Relaxed structures from a DFT study of CH3OH adsorbed on Ni-terminated δ-Ni2Si(100) (axes b < a < c)

They can include metastable forms and reference structures, such as a clean host or a free molecule. Learned potentials proposed many of the starting structures, and made any amorphous part.

A slab (CH4Ni48OSi24), relaxed in rev-vdW-DF2 with the first 32 atoms held:
78
Lattice="10.2355 0 0 -0.551 10.2207 0 0 0 25" pbc="T T F"
Ni 0.311 1.679 6
Ni 7.85 4.234 6
Ni 5.154 6.789 6
Ni 2.457 9.344 6
Ni 4.737 0.949 6.646
Ni 2.041 3.504 6.646
Ni 9.58 6.059 6.646
Ni 6.883 8.614 6.646
Si 9.008 0.055 6.872
Si 6.311 2.61 6.872
Si 3.615 5.165 6.872
Si 0.918 7.72 6.872
Si 2.542 1.332 7.232
Si -0.155 3.887 7.232
Si 7.384 6.443 7.232
Si 4.687 8.998 7.232
Ni 8.507 2.226 7.459
Ni 5.81 4.782 7.459
Ni 3.114 7.337 7.459
Ni 0.417 9.892 7.459
Ni 6.777 0.401 8.104
Ni 4.081 2.956 8.104
Ni 1.384 5.511 8.104
Ni 8.923 8.067 8.104
Ni 0.762 2.154 8.508
Ni 8.3 4.709 8.508
Ni 5.604 7.264 8.508
Ni 2.907 9.819 8.508
Ni 9.268 0.329 9.154
Ni 6.571 2.884 9.154
Ni 3.874 5.439 9.154
Ni 1.178 7.994 9.154
Si 4.995 1.224 9.349
Si 2.302 3.776 9.348
Si 9.842 6.329 9.326
Si 7.139 8.892 9.331
Si 8.733 2.465 9.787
Si 6.034 5.019 9.792
Si 3.342 7.576 9.787
Si 0.638 10.126 9.788
Ni 2.773 1.576 9.931
Ni 0.081 4.131 9.925
Ni 7.618 6.69 9.907
Ni 4.921 9.246 9.925
Ni 7.191 0.847 10.535
Ni 4.499 3.397 10.539
Ni 1.809 5.949 10.53
Ni 9.327 8.494 10.585
Ni 0.348 1.722 11.041
Ni 7.887 4.272 11.046
Ni 5.19 6.83 11.047
Ni 2.498 9.382 11.04
Ni 4.714 0.925 11.58
Ni 2.02 3.481 11.579
Ni 9.551 6.035 11.551
Ni 6.868 8.589 11.558
Ni 8.478 2.196 12.217
Ni 5.783 4.753 12.219
Si 7.369 6.431 12.224
Ni 3.084 7.306 12.222
Si 0.846 7.65 12.208
Ni 0.399 9.871 12.207
Si 8.393 10.2 12.248
Si 2.528 1.317 12.265
Si 6.24 2.537 12.289
Si -0.175 3.872 12.255
Si 3.546 5.091 12.296
Si 4.676 8.975 12.253
Ni 6.744 0.355 12.891
Ni 4.043 2.916 12.907
Ni 1.338 5.478 12.883
Ni 8.89 8.031 12.975
O 9.036 7.938 15.011
H -0.083 6.158 15.197
H -0.456 8.528 15.235
H 8.376 6.039 15.387
C 9.258 6.645 15.623
H 9.358 6.764 16.711

A slab (CH4Ni48OSi24), relaxed in rev-vdW-DF2 with the first 32 atoms held:
78
Lattice="10.2355 0 0 -0.551 10.2207 0 0 0 25" pbc="T T F"
Ni 0.311 1.679 6
Ni 7.85 4.234 6
Ni 5.154 6.789 6
Ni 2.457 9.344 6
Ni 4.737 0.949 6.646
Ni 2.041 3.504 6.646
Ni 9.58 6.059 6.646
Ni 6.883 8.614 6.646
Si 9.008 0.055 6.872
Si 6.311 2.61 6.872
Si 3.615 5.165 6.872
Si 0.918 7.72 6.872
Si 2.542 1.332 7.232
Si -0.155 3.887 7.232
Si 7.384 6.443 7.232
Si 4.687 8.998 7.232
Ni 8.507 2.226 7.459
Ni 5.81 4.782 7.459
Ni 3.114 7.337 7.459
Ni 0.417 9.892 7.459
Ni 6.777 0.401 8.104
Ni 4.081 2.956 8.104
Ni 1.384 5.511 8.104
Ni 8.923 8.067 8.104
Ni 0.762 2.154 8.508
Ni 8.3 4.709 8.508
Ni 5.604 7.264 8.508
Ni 2.907 9.819 8.508
Ni 9.268 0.329 9.154
Ni 6.571 2.884 9.154
Ni 3.874 5.439 9.154
Ni 1.178 7.994 9.154
Si 4.999 1.221 9.349
Si 2.304 3.775 9.331
Si 9.835 6.335 9.326
Si 7.14 8.89 9.348
Si 8.732 2.463 9.792
Si 6.036 5.02 9.787
Si 3.336 7.57 9.789
Si 0.643 10.133 9.787
Ni 2.777 1.579 9.925
Ni 0.08 4.134 9.906
Ni 7.615 6.691 9.925
Ni 4.919 9.242 9.931
Ni 7.195 0.842 10.539
Ni 4.503 3.393 10.535
Ni 9.336 8.515 10.53
Ni 1.789 5.938 10.585
Ni 0.351 1.718 11.047
Ni 7.886 4.272 11.046
Ni 5.194 6.828 11.041
Ni 2.492 9.387 11.04
Ni 9.557 6.029 11.55
Ni 4.714 0.924 11.579
Ni 2.016 3.488 11.558
Ni 6.861 8.593 11.579
Ni 8.479 2.197 12.219
Si -0.166 3.871 12.223
Ni 5.78 4.751 12.217
Si 3.542 5.097 12.249
Ni 3.094 7.317 12.208
Si 0.852 7.644 12.207
Ni 0.387 9.861 12.222
Si 2.519 1.319 12.253
Si 6.242 2.535 12.289
Si 7.369 6.421 12.254
Si 4.673 8.982 12.265
Si 8.386 10.202 12.296
Ni 6.739 0.362 12.906
Ni 4.037 2.921 12.891
Ni 8.892 8.018 12.883
Ni 1.349 5.477 12.975
O 1.238 5.62 15.01
H 1.782 6.396 15.236
H 9.632 6.631 15.188
H 9.614 4.85 15.376
C -0.069 5.766 15.616
H 0.038 5.872 16.704

A slab (CH4Ni48OSi24), relaxed in rev-vdW-DF2 with the first 32 atoms held:
78
Lattice="10.2355 0 0 -0.551 10.2207 0 0 0 25" pbc="T T F"
Ni 0.311 1.679 6
Ni 7.85 4.234 6
Ni 5.154 6.789 6
Ni 2.457 9.344 6
Ni 4.737 0.949 6.646
Ni 2.041 3.504 6.646
Ni 9.58 6.059 6.646
Ni 6.883 8.614 6.646
Si 9.008 0.055 6.872
Si 6.311 2.61 6.872
Si 3.615 5.165 6.872
Si 0.918 7.72 6.872
Si 2.542 1.332 7.232
Si -0.155 3.887 7.232
Si 7.384 6.443 7.232
Si 4.687 8.998 7.232
Ni 8.507 2.226 7.459
Ni 5.81 4.782 7.459
Ni 3.114 7.337 7.459
Ni 0.417 9.892 7.459
Ni 6.777 0.401 8.104
Ni 4.081 2.956 8.104
Ni 1.384 5.511 8.104
Ni 8.923 8.067 8.104
Ni 0.762 2.154 8.508
Ni 8.3 4.709 8.508
Ni 5.604 7.264 8.508
Ni 2.907 9.819 8.508
Ni 9.268 0.329 9.154
Ni 6.571 2.884 9.154
Ni 3.874 5.439 9.154
Ni 1.178 7.994 9.154
Si 4.995 1.225 9.348
Si 2.302 3.776 9.349
Si 9.843 6.33 9.33
Si 7.138 8.891 9.326
Si 8.733 2.467 9.787
Si 6.035 5.018 9.792
Si 3.34 7.575 9.787
Si 0.639 10.125 9.789
Ni 2.773 1.576 9.931
Ni 0.081 4.134 9.925
Ni 7.619 6.69 9.906
Ni 4.918 9.246 9.925
Ni 7.191 0.849 10.53
Ni 4.498 3.397 10.539
Ni 1.807 5.948 10.535
Ni 9.328 8.493 10.585
Ni 0.347 1.722 11.04
Ni 7.889 4.272 11.047
Ni 5.189 6.827 11.046
Ni 2.497 9.383 11.042
Ni 4.715 0.927 11.579
Ni 2.018 3.479 11.579
Ni 9.555 6.042 11.558
Ni 6.86 8.585 11.551
Ni 8.477 2.195 12.222
Ni 5.783 4.752 12.219
Si 7.373 6.426 12.222
Ni 3.084 7.306 12.217
Si 0.846 7.652 12.249
Ni 0.397 9.873 12.208
Si 8.39 10.199 12.21
Si 2.527 1.317 12.265
Si 6.24 2.536 12.296
Si -0.177 3.874 12.253
Si 3.545 5.09 12.29
Si 4.672 8.976 12.254
Ni 6.746 0.353 12.883
Ni 4.042 2.916 12.906
Ni 1.34 5.476 12.89
Ni 8.888 8.03 12.975
O 8.774 8.161 15.011
H 9.294 8.953 15.241
H 6.901 9.113 15.196
H 6.94 7.332 15.374
C 7.464 8.263 15.618
H 7.569 8.365 16.707

A slab (CH4Ni48OSi24), relaxed in rev-vdW-DF2 with the first 32 atoms held:
78
Lattice="10.2355 0 0 -0.551 10.2207 0 0 0 25" pbc="T T F"
Ni 0.311 1.679 6
Ni 7.85 4.234 6
Ni 5.154 6.789 6
Ni 2.457 9.344 6
Ni 4.737 0.949 6.646
Ni 2.041 3.504 6.646
Ni 9.58 6.059 6.646
Ni 6.883 8.614 6.646
Si 9.008 0.055 6.872
Si 6.311 2.61 6.872
Si 3.615 5.165 6.872
Si 0.918 7.72 6.872
Si 2.542 1.332 7.232
Si -0.155 3.887 7.232
Si 7.384 6.443 7.232
Si 4.687 8.998 7.232
Ni 8.507 2.226 7.459
Ni 5.81 4.782 7.459
Ni 3.114 7.337 7.459
Ni 0.417 9.892 7.459
Ni 6.777 0.401 8.104
Ni 4.081 2.956 8.104
Ni 1.384 5.511 8.104
Ni 8.923 8.067 8.104
Ni 0.762 2.154 8.508
Ni 8.3 4.709 8.508
Ni 5.604 7.264 8.508
Ni 2.907 9.819 8.508
Ni 9.268 0.329 9.154
Ni 6.571 2.884 9.154
Ni 3.874 5.439 9.154
Ni 1.178 7.994 9.154
Si 4.995 1.225 9.348
Si 2.302 3.776 9.349
Si 9.843 6.33 9.33
Si 7.138 8.891 9.327
Si 8.733 2.467 9.787
Si 6.035 5.018 9.792
Si 3.34 7.575 9.787
Si 0.639 10.125 9.789
Ni 2.773 1.576 9.931
Ni 0.081 4.134 9.925
Ni 7.619 6.689 9.906
Ni 4.918 9.246 9.925
Ni 7.191 0.849 10.53
Ni 4.498 3.397 10.539
Ni 1.807 5.948 10.535
Ni 9.327 8.493 10.585
Ni 0.347 1.722 11.04
Ni 7.889 4.272 11.047
Ni 5.19 6.828 11.046
Ni 2.497 9.383 11.042
Ni 4.715 0.927 11.579
Ni 2.018 3.479 11.58
Ni 9.555 6.042 11.557
Ni 6.861 8.584 11.551
Ni 8.478 2.195 12.222
Ni 5.783 4.752 12.219
Si 7.373 6.425 12.222
Ni 3.084 7.306 12.217
Si 0.846 7.652 12.246
Ni 0.397 9.873 12.208
Si 8.39 10.198 12.213
Si 2.527 1.317 12.265
Si 6.241 2.536 12.296
Si -0.177 3.874 12.253
Si 3.545 5.09 12.29
Si 4.672 8.976 12.255
Ni 6.746 0.353 12.884
Ni 4.042 2.916 12.906
Ni 1.34 5.476 12.89
Ni 8.889 8.03 12.975
O 8.79 8.149 15.011
H 9.32 8.932 15.245
H 6.927 9.117 15.212
H 6.951 7.334 15.385
C 7.485 8.26 15.628
H 7.598 8.359 16.717

A slab (CH4Ni48OSi24), relaxed in rev-vdW-DF2 with the first 32 atoms held:
78
Lattice="10.2355 0 0 -0.551 10.2207 0 0 0 25" pbc="T T F"
Ni 0.311 1.679 6
Ni 7.85 4.234 6
Ni 5.154 6.789 6
Ni 2.457 9.344 6
Ni 4.737 0.949 6.646
Ni 2.041 3.504 6.646
Ni 9.58 6.059 6.646
Ni 6.883 8.614 6.646
Si 9.008 0.055 6.872
Si 6.311 2.61 6.872
Si 3.615 5.165 6.872
Si 0.918 7.72 6.872
Si 2.542 1.332 7.232
Si -0.155 3.887 7.232
Si 7.384 6.443 7.232
Si 4.687 8.998 7.232
Ni 8.507 2.226 7.459
Ni 5.81 4.782 7.459
Ni 3.114 7.337 7.459
Ni 0.417 9.892 7.459
Ni 6.777 0.401 8.104
Ni 4.081 2.956 8.104
Ni 1.384 5.511 8.104
Ni 8.923 8.067 8.104
Ni 0.762 2.154 8.508
Ni 8.3 4.709 8.508
Ni 5.604 7.264 8.508
Ni 2.907 9.819 8.508
Ni 9.268 0.329 9.154
Ni 6.571 2.884 9.154
Ni 3.874 5.439 9.154
Ni 1.178 7.994 9.154
Si 4.994 1.226 9.331
Si 2.299 3.779 9.348
Si 9.84 6.331 9.348
Si 7.146 8.884 9.332
Si 8.728 2.461 9.787
Si 6.036 5.021 9.787
Si 3.337 7.574 9.791
Si 0.645 10.131 9.786
Ni 2.775 1.581 9.925
Ni 0.077 4.132 9.93
Ni 7.619 6.687 9.93
Ni 4.922 9.245 9.908
Ni 4.496 3.401 10.535
Ni 1.802 5.952 10.538
Ni 9.349 8.504 10.529
Ni 7.181 0.826 10.584
Ni 0.356 1.718 11.038
Ni 7.887 4.28 11.04
Ni 5.189 6.826 11.046
Ni 2.492 9.385 11.047
Ni 4.72 0.923 11.559
Ni 2.019 3.48 11.579
Ni 9.559 6.036 11.58
Ni 6.852 8.588 11.56
Ni 8.489 2.207 12.195
Ni 5.782 4.75 12.217
Ni 3.084 7.307 12.218
Si 4.667 8.986 12.223
Ni 0.387 9.862 12.221
Si 8.385 10.206 12.207
Si 2.529 1.31 12.255
Si 6.245 2.535 12.251
Si -0.168 3.873 12.263
Si 3.545 5.092 12.289
Si 7.364 6.426 12.264
Si 0.847 7.646 12.295
Ni 4.047 2.911 12.892
Ni 1.347 5.471 12.906
Ni 8.875 8.035 12.882
Ni 6.74 0.37 12.971
O 6.904 0.099 14.993
H 6.799 9.456 15.079
H 8.659 1.201 15.382
H 7.092 2.031 15.634
C 7.633 1.088 15.762
H 7.639 0.798 16.823
